Relaxed structures: C2/m MgV2O6(10-1) on Fd-3m Si(110)

2 cells of MgV2O6(10-1) on 3 of Si(110), with [010] along [1-1-2]; the film is strained by +5.0% and −4.1% in the plane and +0.7% along its normal. The learned potential PET-MAD placed the film on the substrate, for up to three pairs of terminations. DFT then relaxed up to 6 Å on each side of the interface, with the rest of the substrate held and the rest of the film rigid, and the same atoms of each slab alone.

The interface (6 H, 12 Mg, 72 O, 72 Si and 24 V atoms), relaxed in r2SCAN+rVV10:
186
Lattice="3.8403 5.431 0 -7.6806 5.431 0 0 0 56" pbc="T T F"
H 0.008 2.223 6.988
H -5.749 4.58 6.988
H -1.909 4.58 6.988
H 1.932 4.58 6.988
H -3.832 7.654 6.988
H 0.008 7.654 6.988
Si 0.008 1.355 8.205
Si -5.753 5.451 8.204
Si -1.913 5.451 8.204
Si 1.927 5.451 8.204
Si -3.832 6.786 8.205
Si 0.008 6.786 8.205
Si -3.835 2.723 10.104
Si 0.006 2.723 10.104
Si -5.754 4.077 10.103
Si -1.914 4.077 10.103
Si 1.927 4.077 10.103
Si -3.835 8.154 10.104
Si 0.004 1.359 12.017
Si -5.758 5.435 12.018
Si -1.918 5.435 12.018
Si 1.922 5.435 12.018
Si -3.836 6.79 12.017
Si 0.004 6.79 12.017
Si -3.84 2.716 13.931
Si 0 2.716 13.931
Si -5.76 4.073 13.931
Si -1.92 4.073 13.931
Si 1.92 4.073 13.931
Si -3.84 8.146 13.931
Si 0 1.358 15.851
Si -5.76 5.431 15.851
Si -1.92 5.431 15.851
Si 1.92 5.431 15.851
Si -3.84 6.789 15.851
Si 0 6.789 15.851
Si -3.84 2.716 17.771
Si 0 2.716 17.771
Si -5.76 4.073 17.771
Si -1.92 4.073 17.771
Si 1.92 4.073 17.771
Si -3.84 8.146 17.771
Si 0 1.358 19.692
Si -5.76 5.431 19.692
Si -1.92 5.431 19.692
Si 1.92 5.431 19.692
Si -3.84 6.789 19.692
Si 0 6.789 19.692
Si -3.84 2.716 21.612
Si 0 2.716 21.612
Si -5.76 4.073 21.612
Si -1.92 4.073 21.612
Si 1.92 4.073 21.612
Si -3.84 8.146 21.612
Si 0 1.358 23.532
Si -5.76 5.431 23.532
Si -1.92 5.431 23.532
Si 1.92 5.431 23.532
Si -3.84 6.789 23.532
Si 0 6.789 23.532
Si 1.938 4.077 25.432
Si -3.827 8.165 25.433
Si 0.013 2.728 25.451
Si -1.937 4.042 25.458
Si -5.754 4.089 25.462
Si -0.023 8.119 25.474
Si -5.765 5.527 27.336
Si 0.015 6.606 27.309
Si -0.008 1.441 27.401
Si -2.004 5.385 27.4
Si 2.012 5.397 27.352
Si -3.837 6.847 27.371
Si -0.114 8.002 29.143
Si -1.933 3.873 29.223
Si -5.725 4.082 29.164
Si -3.893 8.288 29.233
Si 0.104 2.752 29.338
Si 1.908 4.285 29.383
O -3.617 7.389 30.632
O -5.374 4.691 30.67
O -2.262 4.611 30.8
O -0.404 7.307 30.755
V -3.128 3.118 31.735
V -1.182 5.845 31.72
O 0.302 0.552 31.888
O 2.23 3.263 31.99
Mg 2.151 5.382 32.002
O -1.847 2.091 32.084
Mg 0.222 2.642 32.061
O 0.104 4.845 32.11
V -6.039 5.073 32.289
V -4.109 7.754 32.308
O -4.718 6.159 32.824
O -2.81 8.898 32.791
O -3.917 3.609 33.102
O -2.003 6.343 33.071
O 0.458 2.505 34.033
O 2.377 5.248 34.009
O -6.339 5.278 34.375
O -4.395 7.979 34.393
O -1.585 3.983 34.93
O 0.329 6.694 34.933
V -5.093 6.431 35.033
V -3.172 9.155 35.031
Mg -3.631 3.382 35.178
Mg -1.713 6.104 35.167
V -0.275 3.047 35.409
O -3.754 5.496 35.412
V 1.648 5.761 35.395
O -1.829 8.222 35.407
O -0.953 1.488 36.03
O 0.975 4.202 36.025
O -5.794 6.914 36.439
O -3.874 9.629 36.439
O -3.328 3.215 37.202
O -1.408 5.93 37.202
O -0.552 3.25 37.57
O 1.368 5.965 37.57
O -5.411 4.579 38.143
O -3.491 7.294 38.143
V -1.244 1.698 38.197
V 0.677 4.413 38.197
Mg -5.537 6.775 38.398
Mg -3.617 9.49 38.398
V -4.069 3.703 38.599
V -2.149 6.418 38.599
O 0.097 0.819 38.651
O 2.017 3.534 38.651
O -2.836 4.865 39.226
O -0.916 7.581 39.226
O -1.984 2.183 39.594
O -0.064 4.899 39.594
O -5.279 6.63 40.358
O -3.359 9.346 40.358
O -4.422 3.95 40.725
O -2.502 6.665 40.725
O 0.319 2.563 41.298
O 2.239 5.279 41.298
V -3.194 5.114 41.352
V -1.274 7.829 41.352
Mg -1.727 2.044 41.554
Mg 0.193 4.76 41.554
O -1.854 4.235 41.807
O 0.066 6.95 41.807
V -6.02 7.119 41.754
V -4.1 9.834 41.754
O -6.707 5.566 42.381
O -4.787 8.281 42.381
O -3.935 5.599 42.75
O -2.015 8.315 42.75
O -1.469 1.9 43.514
O 0.451 4.615 43.514
O 1.308 1.935 43.881
O 3.228 4.65 43.881
V -7.019 5.784 44.507
V -5.099 8.5 44.507
O -3.504 3.308 44.572
O -1.584 6.024 44.572
Mg -3.631 5.428 44.752
Mg -1.711 8.144 44.752
V -2.162 2.371 44.94
O -5.703 4.85 44.914
V -0.242 5.086 44.94
O -3.783 7.565 44.914
O -0.892 3.511 45.539
O 1.029 6.226 45.539
O -0.007 0.833 45.938
O 1.913 3.548 45.938
O -3.538 5.369 46.784
O -1.617 8.085 46.784
O -2.421 2.556 47.093
O -0.501 5.271 47.093
V -1.219 3.74 47.772
V 0.701 6.456 47.772
Mg 0.191 0.702 47.91
Mg 2.111 3.418 47.91
O -5.437 6.715 48.116
O -3.517 9.431 48.116
O 0.114 2.794 48.297
O 2.034 5.51 48.297
V -4.041 5.729 48.296
V -2.121 8.445 48.296
O -4.832 4.253 48.977
O -2.027 4.311 49.032
O -2.912 6.969 48.977
O -0.107 7.026 49.032

The strained slab of C2/m MgV2O6(10-1) alone (12 Mg, 72 O and 24 V atoms), relaxed in r2SCAN+rVV10:
108
Lattice="3.8403 5.431 0 -7.6806 5.431 0 0 0 32" pbc="T T F"
O -5.234 4.504 6.93
O -3.316 7.221 6.928
O -2.444 4.573 6.995
O -0.524 7.288 6.995
O 0.305 0.589 7.662
V -3.232 3.094 7.675
O 2.224 3.304 7.662
V -1.312 5.809 7.676
O -1.836 2.106 7.859
O 0.085 4.821 7.861
Mg 0.216 2.69 8.033
Mg 2.136 5.405 8.033
V -6.042 5.074 8.193
V -4.122 7.79 8.192
O -4.835 6.258 8.873
O -2.916 8.973 8.873
O -3.743 3.456 9.185
O -1.823 6.172 9.185
O 0.432 2.545 9.997
O 2.353 5.261 9.997
O -6.344 5.286 10.425
O -4.424 8.002 10.426
O -1.56 3.961 11.03
V -5.079 6.429 11.033
O 0.361 6.677 11.03
V -3.159 9.144 11.033
Mg -3.613 3.371 11.226
Mg -1.693 6.086 11.226
V -0.239 3.026 11.427
O -3.739 5.491 11.408
V 1.681 5.741 11.427
O -1.819 8.207 11.408
O -0.901 1.457 12.045
O 1.019 4.173 12.045
O -5.763 6.896 12.464
O -3.843 9.611 12.464
O -3.297 3.197 13.228
O -1.377 5.912 13.228
O -0.521 3.232 13.595
O 1.399 5.947 13.595
V -1.213 1.68 14.222
V 0.708 4.395 14.222
O -5.38 4.561 14.168
O -3.46 7.276 14.168
Mg -5.506 6.757 14.424
Mg -3.586 9.472 14.424
V -4.039 3.685 14.624
V -2.119 6.4 14.624
O 0.128 0.801 14.677
O 2.048 3.516 14.677
O -2.805 4.848 15.251
O -0.885 7.563 15.251
O -1.953 2.165 15.62
O -0.033 4.881 15.62
O -5.248 6.612 16.384
O -3.328 9.328 16.384
O -4.392 3.932 16.751
O -2.471 6.647 16.751
O 0.35 2.545 17.324
O 2.27 5.261 17.324
V -3.163 5.096 17.378
V -1.243 7.811 17.378
Mg -1.696 2.026 17.579
Mg 0.224 4.742 17.579
O -1.823 4.217 17.832
O 0.097 6.932 17.832
V -5.989 7.101 17.78
V -4.069 9.816 17.78
O -6.676 5.548 18.407
O -4.756 8.263 18.407
O -3.904 5.581 18.775
O -1.984 8.297 18.775
O -1.438 1.882 19.539
O 0.482 4.597 19.539
O 1.338 1.917 19.906
O 3.259 4.632 19.906
V -6.988 5.766 20.532
V -5.068 8.482 20.532
O -3.474 3.291 20.597
O -1.553 6.006 20.597
Mg -3.601 5.41 20.777
Mg -1.68 8.126 20.777
O -5.672 4.832 20.94
O -3.752 7.547 20.94
V -2.131 2.353 20.966
V -0.211 5.068 20.966
O -0.861 3.493 21.564
O 1.059 6.208 21.564
O 0.023 0.815 21.964
O 1.944 3.53 21.964
O -3.507 5.351 22.809
O -1.587 8.067 22.809
O -2.39 2.538 23.118
O -0.47 5.253 23.118
V -1.188 3.722 23.797
V 0.732 6.438 23.797
Mg 0.221 0.684 23.935
Mg 2.142 3.4 23.935
O -5.407 6.697 24.141
O -3.486 9.413 24.141
O 0.145 2.776 24.322
O 2.065 5.492 24.322
V -4.011 5.711 24.322
V -2.09 8.427 24.322
O -4.802 4.235 25.003
O -2.882 6.951 25.003
O -1.996 4.293 25.057
O -0.076 7.008 25.057
